Relaxed crystal structures

CuBe2GaSe4 (I-4), relaxed in HSE06:
{"group": "I-4", "cell": {"a": 5.388, "c": 10.689}, "sites": [["Be", "2a", 0, 0, 0], ["Be", "2c", 0, 0.5, 0.25], ["Cu", "2b", 0, 0, 0.5], ["Ga", "2d", 0, 0.5, 0.75], ["Se", "8g", 0.2782, 0.7503, 0.6236]]}
